Relaxed structures: InAs/In0.75Al0.25As0.25P0.75 on InP(001)

Each layer is strained to the substrate's lattice, and an alloy is one quasirandom cell.

A superlattice of the two layers (Al8As29In40P19), relaxed in r2SCAN:
96
Lattice="8.3226 0 0 0 8.3226 0 0 0 36.2007" pbc="T T T"
In 4.157 0.054 0.714
In 8.322 0.051 0.734
In 8.308 4.112 0.714
In 4.171 4.114 0.764
As 2.083 0.028 2.313
As 6.235 0.028 2.312
As 2.065 4.137 2.313
As 6.253 4.136 2.335
In 2.077 2.083 3.926
In 6.243 2.075 3.934
In 2.077 6.243 3.876
In 6.243 6.249 3.882
As 0.001 2.078 5.514
As 4.158 2.081 5.509
As 0.001 6.245 5.479
As 4.159 6.242 5.475
In 0 4.17 7.084
In 4.161 4.169 7.082
In 0.001 8.314 7.087
In 4.16 8.315 7.083
As 2.082 4.162 8.673
As 6.241 4.162 8.674
As 2.081 8.321 8.674
As 6.242 8.321 8.674
In 2.082 2.079 10.265
In 6.243 2.08 10.267
In 2.082 6.242 10.26
In 6.243 6.241 10.262
As 0.003 6.233 11.845
As 4.161 6.252 11.846
As 0.003 2.086 11.86
As 4.162 2.069 11.86
In 4.158 4.169 13.422
In 0.002 8.312 13.429
In 0.009 4.169 13.456
In 4.165 8.313 13.462
As 2.102 4.18 15.038
As 6.227 4.181 15.014
As 2.065 8.3 15.036
As 6.263 8.301 15.036
In 2.084 2.076 16.59
In 6.246 2.091 16.575
In 6.247 6.229 16.648
In 2.083 6.242 16.665
As 4.173 1.974 18.162
As 8.319 2.199 18.16
As 8.319 6.122 18.263
As 4.174 6.341 18.263
In 8.282 0.041 19.64
Al 4.214 0.044 19.674
Al 0 4.109 19.702
In 4.16 4.114 19.674
As 2.174 0.108 21.07
P 6.153 0.11 21.078
P 1.98 4.052 21.069
P 6.341 4.05 21.054
Al 6.245 2.096 22.441
In 6.247 6.229 22.432
Al 2.071 2.126 22.487
In 2.069 6.204 22.476
P 4.171 2.118 23.729
P 8.306 2.089 23.755
P 4.173 6.22 23.895
P 8.305 6.236 23.924
In 4.198 0.044 25.271
In 8.28 0.041 25.31
In 4.168 4.128 25.328
In 8.316 4.124 25.362
As 2.086 0.006 26.825
P 6.231 0.009 26.823
P 2.107 4.154 26.831
P 6.217 4.153 26.83
In 6.199 2.083 28.305
In 6.201 6.238 28.318
In 2.127 2.116 28.355
In 2.124 6.204 28.372
As 8.307 2.198 29.844
P 4.181 1.988 29.853
As 8.305 6.121 29.906
P 4.182 6.331 29.907
Al 4.209 0.031 31.227
In 8.282 0.029 31.296
In 4.174 4.128 31.274
Al 8.309 4.121 31.356
As 2.199 0.098 32.672
P 6.122 0.103 32.677
P 1.996 4.059 32.676
P 6.325 4.063 32.698
Al 6.227 2.081 34.05
Al 2.084 2.123 34.081
In 2.084 6.203 34.091
In 6.226 6.249 34.064
P 8.311 2.067 35.331
P 4.163 2.114 35.351
P 4.164 6.222 35.548
P 8.31 6.254 35.527
